Relaxed structures: amorphous In54Sn30Zn16 oxide

A learned potential made each cell by melting and quenching, and DFT then relaxed it at 0 K.

A cell of the glass, with its volume free (In22O63Sn12Zn6), relaxed in r2SCAN+rVV10:
103
Lattice="11.0098 0 0 0 11.0098 0 0 0 11.0098" pbc="T T T"
O 0.897 5.709 0.046
O 8.769 5.868 0.066
O 2.376 1.136 0.401
O 8.761 2.513 0.438
O 10.812 0.511 0.569
In 10.282 4.48 0.629
In 4.424 1.379 0.83
O 6.118 6.187 0.77
O 3.55 6.841 0.826
In 1.459 7.529 0.758
O 10.232 8.203 0.94
O 8.055 10.762 0.906
O 2.288 9.445 1.019
O 6.272 2.839 1.112
O 3.735 3.389 1.134
Sn 5.22 7.925 1.447
O 0.911 3.277 1.601
Sn 7.547 1.43 1.941
In 8.489 7.133 1.878
In 9.826 10.048 1.923
Sn 0.99 1.353 2.183
O 6.908 8.515 2.311
In 6.492 4.442 2.42
O 5.59 0.655 2.463
O 10.216 5.584 2.605
O 2.918 1.352 3.047
O 1.44 7.459 3.05
O 4.661 5.117 3.111
In 2.184 9.417 3.076
O 0.513 10.638 3.065
In 3.447 3.45 3.232
O 7.535 5.912 3.248
O 4.156 8.287 3.155
O 7.872 2.902 3.283
Zn 0.248 4.159 3.344
O 8.615 0.354 3.389
Zn 3.15 6.373 3.364
O 9.31 8.577 3.407
O 10.837 2.312 3.684
Zn 7.721 9.584 4.037
O 1.975 4.662 4.065
In 10.567 7.103 4.125
Sn 4.588 0.562 4.204
Sn 9.132 1.969 4.681
O 4.626 2.492 4.778
O 5.914 10.055 4.778
O 3.184 10.156 4.769
Zn 7.257 5.9 5.086
Sn 4.652 8.451 5.162
O 3.678 6.684 5.336
O 8.939 6.765 5.62
O 7.418 1.655 5.814
O 9.022 3.827 5.82
O 0.514 6.721 5.909
In 2.081 5.363 6.048
O 6.174 7.448 6.042
O 8.292 9.898 6.106
O 10.206 1.278 6.248
O 6.315 4.706 6.294
O 4.632 0.495 6.456
O 0.985 9.764 6.737
In 6.664 0.018 6.838
Sn 4.236 2.485 6.806
O 2.398 1.607 6.892
O 3.649 4.307 6.91
In 9.887 5.416 6.944
Sn 2.763 10.615 6.935
Sn 7.476 3.286 7.014
O 3.865 8.887 6.976
In 7.977 8.049 7.086
Zn 0.576 2.23 7.2
O 0.654 4.142 7.159
In 4.844 6.005 7.182
In 10.019 10.576 7.36
In 0.959 7.907 7.706
O 5.901 2.305 7.936
O 2.509 6.488 7.946
O 9.785 8.647 8.052
O 7.996 6.201 8.151
O 6.401 9.629 8.355
O 10.733 6.272 8.628
O 8.509 3.003 8.717
O 0.256 0.738 8.784
O 3.097 10.444 8.946
O 5.217 6.902 9.05
In 4.469 8.854 9.021
In 1.345 5.017 9.066
O 8.551 0.227 9.164
O 3.029 3.984 9.636
O 6.016 4.525 9.724
O 0.944 8.548 9.787
Sn 7.051 6.265 9.91
In 9.892 7.668 9.95
Sn 9.872 1.634 9.973
In 6.86 2.68 10.021
O 0.083 3.28 10.022
Sn 7.104 10.15 10.243
O 7.825 8.205 10.287
In 1.488 10.541 10.325
O 5.916 0.849 10.425
In 4.272 5.072 10.907
O 5.292 9.254 10.946
Zn 1.998 3.029 10.954

A cell of the glass, with its volume free (In20O60Sn12Zn6), relaxed in r2SCAN+rVV10:
98
Lattice="10.9153 0 0 0 10.9153 0 0 0 10.9153" pbc="T T T"
O 9.956 10.142 0.096
In 2.403 10.227 0.141
Sn 1.334 6.96 0.241
In 8.136 8.984 0.246
O 5.954 8.386 0.299
In 1.969 3.979 0.368
O 6.929 10.791 0.479
In 7.846 1.737 0.57
O 3.483 2.625 1.08
O 6.289 2.939 1.247
O 0.614 2.842 1.368
Sn 5.234 9.832 1.539
O 2.203 5.675 1.559
O 8.899 4.415 1.688
O 1.306 0.089 1.758
O 5.126 5.795 1.764
Sn 6.929 4.855 1.918
O 0.69 7.874 1.918
O 3.297 9.135 1.858
O 9.177 1.432 2.144
Sn 10.176 10.608 2.054
Zn 2.019 1.859 2.249
O 8.715 9.245 2.241
In 10.185 3.266 2.84
O 5.206 0.45 2.851
In 4.901 2.558 2.898
O 7.477 6.507 3.143
Sn 1.453 6.519 3.22
O 5.679 8.773 3.294
In 1.992 9.761 3.46
O 2.974 2.738 3.629
In 5.073 6.728 3.606
O 6.177 4.043 3.675
O 0.043 5.24 3.747
In 7.785 8.52 3.9
Zn 9.144 5.997 4.03
O 10.884 10.456 3.958
O 3.166 6.068 4.113
O 0.059 2.599 4.624
O 1.451 8.076 4.581
Sn 5.291 10.574 4.733
O 3.141 10.885 4.824
O 9.471 7.75 4.885
O 7.289 10.277 4.882
O 5.265 1.687 5.255
O 8.799 4.546 5.258
Zn 10.573 0.855 5.353
In 2.764 2.106 5.509
O 5.693 6.263 5.539
In 6.783 4.447 5.634
O 4.487 8.992 5.775
In 10.834 4.288 5.907
Zn 2.531 5.825 5.864
Sn 0.094 8.017 6.11
O 2.269 3.937 6.496
O 0.645 6.162 6.499
O 1.26 0.918 6.564
O 9.199 0.722 6.73
O 7.252 8.048 6.721
In 7.933 10.042 6.883
Sn 5.25 7.607 7.03
In 3.021 10.285 7.025
O 5.257 3.955 7.168
Sn 5.57 1.908 7.283
O 7.452 2.904 7.265
O 1.433 8.929 7.334
O 6.038 10.876 7.298
O 3.579 1.444 7.439
O 3.511 6.527 7.37
O 9.735 8.686 7.634
O 10.73 3.243 7.71
Sn 9.109 2.193 8.129
In 3.47 4.566 8.222
Sn 1.298 1.852 8.355
O 8.53 5.413 8.386
O 4.261 9.03 8.415
Sn 8.121 7.394 8.465
Zn 2.634 7.842 8.614
O 6.095 6.711 8.699
In 6.736 4.358 8.955
O 7.619 9.394 9.046
O 10.441 1.071 9.128
In 10.845 9.888 9.074
O 1.901 0.079 9.161
O 5.902 1.737 9.314
O 2.288 3.236 9.362
In 5.735 10.37 9.402
O 4.816 4.419 9.845
O 8.446 3.036 9.899
O 3.034 6.538 10.069
O 1.358 8.623 10.076
O 9.117 7.364 10.244
In 9.246 5.181 10.526
O 0.379 5.359 10.466
Zn 4.792 2.517 10.658
In 5.104 6.485 10.685
O 7.135 5.429 10.878
O 4.343 10.845 10.902

A cell of the glass, with its volume free (In22O62Sn11Zn7), relaxed in r2SCAN+rVV10:
102
Lattice="10.9694 0 0 0 10.9694 0 0 0 10.9694" pbc="T T T"
In 3.76 7.383 0.048
In 5.15 10.289 0.045
O 10.28 4.963 0.074
O 10.066 10.502 0.143
Zn 5.691 4.342 0.348
Sn 3.3 2.477 0.492
Zn 8.699 0.83 0.59
O 6.782 0.428 0.731
O 3.172 9.464 0.764
Sn 1.455 10.695 0.919
O 2.119 6.362 1.002
O 5.409 8.429 1.016
O 8.167 7.713 1.108
In 0.01 3.203 1.172
O 5.07 2.793 1.438
O 7.532 4.696 1.398
O 4.801 5.797 1.381
Zn 9.238 6 1.387
Sn 9.747 8.918 1.444
O 3.002 0.835 1.741
O 0.364 1.197 2.033
O 2.348 3.491 2.074
In 6.546 6.855 2.073
O 0.719 9.319 2.104
Sn 6.32 1.568 2.338
O 8.357 1.986 2.43
Sn 3.149 5.319 2.541
O 10.247 7.233 2.604
O 9.941 4.374 2.662
Zn 1.246 7.477 2.656
In 4.245 9.098 2.786
O 8.883 10.231 2.783
O 3.181 7.361 3.204
Sn 7.984 3.962 3.32
O 5.58 0.045 3.416
In 2.208 1.633 3.459
In 10.017 0.874 3.7
O 1.444 5.649 3.672
O 6.03 8.233 3.671
O 6.338 2.895 3.874
O 7.354 5.82 3.86
In 7.305 9.912 4.142
O 0.513 2.622 4.181
O 4.094 5 4.29
O 3.129 9.966 4.313
Sn 0.01 4.531 4.425
Zn 9.749 7.519 4.44
O 10.805 9.07 4.884
O 1.049 0.406 4.996
O 9.127 3.393 4.971
O 3.506 1.995 5.092
Zn 3.269 6.618 5.107
O 8.285 8.461 5.316
O 8.686 0.564 5.364
In 4.99 3.541 5.409
In 6.639 7.093 5.438
In 4.438 0.13 5.499
O 10.074 5.96 5.503
Sn 1.594 9.479 5.681
O 6.158 10.025 5.991
In 1.083 2.077 6.235
O 0.921 4.192 6.284
O 4.775 7.002 6.334
O 2.053 7.588 6.286
In 9.507 9.851 6.43
O 6.747 3.353 6.598
Sn 8.546 2.472 6.7
O 3.138 9.981 7.029
O 7.382 6.473 7.255
O 10.306 1.634 7.357
O 4.466 4.149 7.414
Sn 10.642 5.422 7.352
O 0.368 9.991 7.396
O 4.968 1.018 7.459
In 3.586 7.921 7.796
Sn 6.562 10.598 7.851
O 9.264 4.081 7.991
O 2.044 2.041 8.076
O 7.624 1.289 8.157
Zn 5.883 2.534 8.249
O 10.3 7.198 8.202
O 8.257 9.49 8.176
In 5.958 5.466 8.352
In 2.79 3.992 8.546
In 3.239 0.355 8.595
O 1.118 5.12 8.744
In 8.325 7.514 8.827
O 5.227 9.657 9.014
O 4.514 6.681 9.217
In 0.395 9.021 9.176
In 0.101 1.574 9.298
O 2.156 7.891 9.452
O 6.472 3.709 9.623
O 1.418 10.852 9.84
O 7.513 6.051 9.929
In 8.513 4.169 10.028
O 4.174 1.071 10.264
O 3.727 4.078 10.368
In 0.795 6.305 10.379
O 9.547 2.351 10.61
O 1.376 2.508 10.701
O 10.512 7.937 10.725

A cell of the glass, with its volume free (In20O60Sn12Zn6), relaxed in r2SCAN+rVV10:
98
Lattice="10.8043 0 0 0 10.8043 0 0 0 10.8043" pbc="T T T"
O 9.383 0.919 0.166
O 9.575 5.291 0.236
In 2.878 9.496 0.303
Zn 2.291 4.051 0.427
O 7.931 7.843 0.469
O 0.718 10.014 0.563
O 0.401 3.18 0.765
O 4.168 3.571 0.753
In 6.206 9.492 0.971
In 0.267 1.202 1.276
O 6.411 0.975 1.367
O 1.638 5.642 1.428
In 4.062 1.365 1.607
O 10.333 7.192 1.85
O 2.38 8.264 1.988
O 9.068 9.605 2.105
O 4.453 10.05 2.107
In 10.401 4.989 2.225
In 0.442 8.96 2.313
O 1.985 1.023 2.441
Sn 8.358 7.575 2.446
Zn 4.982 4.106 2.546
O 7.071 3.687 2.598
O 6.432 8.248 2.66
Sn 2.711 6.603 3.008
Sn 6.884 1.786 3.194
O 3.187 4.698 3.23
O 8.622 5.723 3.215
O 4.826 2.183 3.363
O 8.983 1.39 3.492
O 0.162 3.675 3.671
Sn 5.099 9.23 3.904
O 0.246 9.879 4.143
Sn 8.9 10.266 4.088
O 6.734 10.75 4.08
O 4.119 7.435 4.222
O 1.161 6.469 4.299
O 8.776 8.267 4.317
O 5.428 4.805 4.45
In 1.857 0.529 4.48
Sn 7.437 4.642 4.453
Zn 9.878 2.589 4.819
In 1.821 4.283 4.771
O 3.611 10.241 4.889
O 6.912 2.627 5.153
Zn 0.492 8.065 5.188
O 2.564 2.332 5.309
In 4.622 3.063 5.417
O 0.079 1.229 5.834
O 8.951 4.08 5.819
O 7.125 6.19 5.775
O 5.932 8.964 5.782
In 5.012 6.322 5.984
O 8.49 10.232 6.113
O 3.447 4.859 6.25
In 7.883 8.052 6.303
In 6.474 0.322 6.384
O 1.506 9.038 6.527
O 9.949 7.603 6.628
O 0.92 4.067 6.698
O 4.95 1.658 6.818
In 10.224 5.537 6.773
In 3.563 9.428 6.83
In 1.501 2.018 7.258
In 9.616 0.649 7.479
O 4.172 7.533 7.456
In 7.643 3.508 7.605
O 1.205 6.472 7.632
O 2.562 0.288 7.834
O 7.718 1.411 7.796
O 5.842 4.46 7.809
Sn 2.391 4.888 8.003
Sn 0.539 8.339 8.126
O 5.172 10.3 8.06
O 9.067 5.091 8.432
O 7.405 7.643 8.362
O 10.593 2.255 8.507
O 2.966 2.959 8.517
Sn 4.14 1.215 8.672
O 10.327 9.979 8.658
Zn 6.135 8.918 8.932
Zn 3.904 7.298 9.341
O 3.655 5.421 9.516
O 5.577 2.236 9.637
O 1.08 4.721 9.628
O 10.018 7.617 9.617
O 1.986 8.075 9.704
O 8.116 3.248 9.787
Sn 5.288 4.231 9.77
Sn 8.168 6.407 9.816
Sn 10.087 3.648 9.869
O 7.303 10.126 10.077
In 7.426 1.409 10.324
O 4.757 8.611 10.449
O 6.469 5.6 10.526
In 9.368 9.612 10.547
O 3.451 0.624 10.56
In 0.668 6.606 10.686

A cell of the glass, with its volume free (In22O63Sn12Zn6), relaxed in r2SCAN+rVV10:
103
Lattice="11.061 0 0 0 11.061 0 0 0 11.061" pbc="T T T"
O 8.921 2.12 0.079
O 0.935 5.228 0.26
O 9.594 10.29 0.44
O 1.372 10.54 0.598
O 0.646 2.195 0.803
O 6.005 4.582 0.805
O 3.672 5.748 0.794
O 9.448 4.786 0.894
Sn 8.429 8.769 1.147
In 7.801 3.535 1.238
Sn 5.442 6.704 1.301
O 1.599 7.704 1.439
O 4.941 8.72 1.404
In 2.867 9.401 1.484
O 3.6 0.414 1.583
In 10.95 0.337 1.674
Sn 5.443 1.104 1.832
In 0.221 4.089 1.78
O 7.347 7.135 1.777
O 7.17 1.933 2.443
O 4.332 2.76 2.398
O 7.361 9.945 2.359
O 9.788 8.01 2.492
Sn 0.63 7.456 3.121
O 9.638 0.785 3.203
O 7.525 4.571 3.22
In 8.707 6.3 3.195
O 10.821 5.609 3.294
O 4.878 6.377 3.256
Zn 5.532 9.303 3.255
O 1.039 3.18 3.421
O 1.341 0.589 3.506
Sn 2.775 2.116 3.535
In 5.089 4.378 3.489
O 3.26 9.037 3.555
O 5.724 0.228 3.73
Sn 7.813 0.231 3.795
O 2.059 6.511 4.259
O 0.467 8.98 4.374
O 3.225 3.875 4.632
In 10.913 1.568 4.7
O 3.511 0.948 4.924
In 1.18 4.752 4.947
Sn 3.767 7.418 4.892
In 7.863 3.495 4.983
O 5.504 8.426 4.967
In 2.195 10.208 5.008
O 9.912 3.316 5.072
O 8.793 7.093 5.111
O 5.793 3.403 5.199
O 7.92 9.861 5.256
O 7.665 1.464 5.447
In 9.801 9.045 5.524
In 5.393 1.305 5.702
O 10.445 11.043 5.936
O 1.096 2.969 6.305
O 4.311 5.999 6.284
O 2.821 8.589 6.271
Zn 4.311 4.097 6.408
O 10.833 5.566 6.496
In 6.416 9.132 6.665
O 2.079 0.074 6.926
O 8.301 4.437 6.85
Sn 8.899 6.435 7.006
Sn 10.395 3.723 7.097
O 6.125 0.081 7.281
O 4.285 2.386 7.329
Zn 8.13 0.869 7.368
Zn 2.418 1.951 7.358
O 9.758 8.186 7.469
O 7.073 7.314 7.594
In 0.117 0.284 7.839
O 9.829 2.004 7.914
In 4.942 6.599 8.193
O 4.875 8.711 8.21
In 2.836 9.501 8.206
Zn 7.444 3.974 8.599
O 9.166 10.698 8.706
O 7.219 2.051 8.832
O 5.642 4.625 8.755
O 0.927 9.824 8.935
In 5.236 1.431 9.016
O 1.319 1.661 9.11
O 10.796 4.236 9.056
O 8.59 5.684 9.057
O 3.243 5.695 9.259
In 10.289 8.903 9.442
O 3.877 10.949 9.53
O 0.516 7.129 9.604
Zn 7.5 7.33 9.624
In 10.642 2.443 10.019
Sn 10.252 5.766 10.285
O 5.715 7.011 10.34
In 5.164 9.285 10.312
In 8.058 0.353 10.372
O 3.982 2.596 10.394
Sn 4.482 4.501 10.412
O 3.118 8.507 10.383
O 7.268 9.293 10.465
Sn 2.187 6.74 10.706
O 9.228 7.571 10.716
In 2.489 1.044 10.784
O 6.065 0.639 11.043

A cell of the glass, with its volume free (In22O64Sn12Zn7), relaxed in r2SCAN+rVV10:
105
Lattice="11.0615 0 0 0 11.0615 0 0 0 11.0615" pbc="T T T"
Sn 7.051 7.958 0.035
O 10.819 2.152 0.083
Sn 1.293 3.571 0.155
Zn 8.503 1.523 0.365
O 5.982 6.273 0.447
In 7.55 4.821 0.612
O 5.373 8.95 0.608
O 2.894 9.86 0.783
O 4.689 1.109 0.991
O 3.035 6.855 1.08
O 0.039 7.506 1.388
Zn 2.924 0.598 1.461
O 1.933 2.23 1.494
O 8.521 3.158 1.56
O 5.777 3.8 1.589
O 0.337 4.578 1.602
Zn 9.889 9.112 1.56
O 0.429 10.505 1.572
In 4.442 5.387 1.706
O 8.983 0.329 1.794
Zn 10.849 1.259 1.882
Sn 3.907 8.527 1.872
O 7.9 8.624 1.897
O 8.34 5.627 2.472
In 1.379 6.331 2.472
Sn 9.824 4.236 2.824
O 2.906 4.786 3.073
O 5.104 7.022 3.123
In 6.683 2.895 3.236
O 2.298 8.159 3.329
Sn 8.161 10.458 3.311
In 7.317 7.223 3.435
O 2.474 0.529 3.467
O 10.923 2.433 3.546
O 4.513 9.581 3.49
In 1.126 9.922 3.462
In 2.068 2.697 3.56
O 9.976 9.337 3.592
O 6.639 0.835 3.674
O 11.022 5.571 3.867
O 4.281 2.537 4.003
In 4.511 0.487 4.112
O 8.631 3.483 4.299
O 7.243 9.184 4.549
O 6.211 4.496 4.58
In 4.011 8.025 4.822
In 4.126 4.461 4.873
O 8.919 0.237 5.157
O 8.084 6.593 5.298
O 2.912 6.3 5.429
O 0.697 10.359 5.406
In 9.846 2.138 5.545
O 1.864 3.682 5.494
Sn 0.86 5.521 5.611
In 9.97 9.15 5.694
Sn 7.829 4.628 5.857
O 0.207 7.44 5.902
O 4.995 10.797 6.036
In 7.096 10.825 6.09
O 10.255 4.502 6.436
O 5.085 7.725 6.577
O 8.071 2.796 6.682
O 2.812 1.102 6.893
O 4.285 4.212 6.942
In 7.167 7.435 7.04
O 11.056 1.458 7.139
O 8.203 9.247 7.106
Zn 3.613 5.992 7.237
Sn 1.309 10.839 7.23
O 2.544 9.142 7.45
In 2.636 3.126 7.533
O 7.121 5.424 7.55
O 1.472 5.571 7.604
O 10.754 9.591 7.729
Sn 4.609 0.735 7.787
O 6.602 0.851 7.819
In 0.909 7.793 7.825
Sn 10.735 4.831 8.405
In 4.404 8.509 8.463
O 10.138 6.76 8.587
In 7.55 2.562 8.703
O 4.125 2.269 8.967
O 1.173 3.202 9.031
O 3.97 6.529 9.018
In 9.002 9.882 8.973
O 9.514 3.452 9.125
O 6.392 7.691 9.069
Sn 10.785 1.736 9.159
Zn 5.865 5.726 9.165
O 4.524 10.398 9.191
O 1.155 0.235 9.287
O 9.045 0.848 9.38
O 6.517 4.079 9.887
O 1.395 7.848 9.882
O 0.596 5.333 10.252
Zn 2.577 6.229 10.31
O 7.503 9.775 10.381
O 6.795 1.628 10.535
Sn 10.526 7.047 10.603
O 10.143 9.084 10.558
In 4.953 2.841 10.849
O 8.572 6.571 10.844
In 1.15 9.779 10.753
In 5.766 10.864 10.856
O 3.221 4.315 11.033
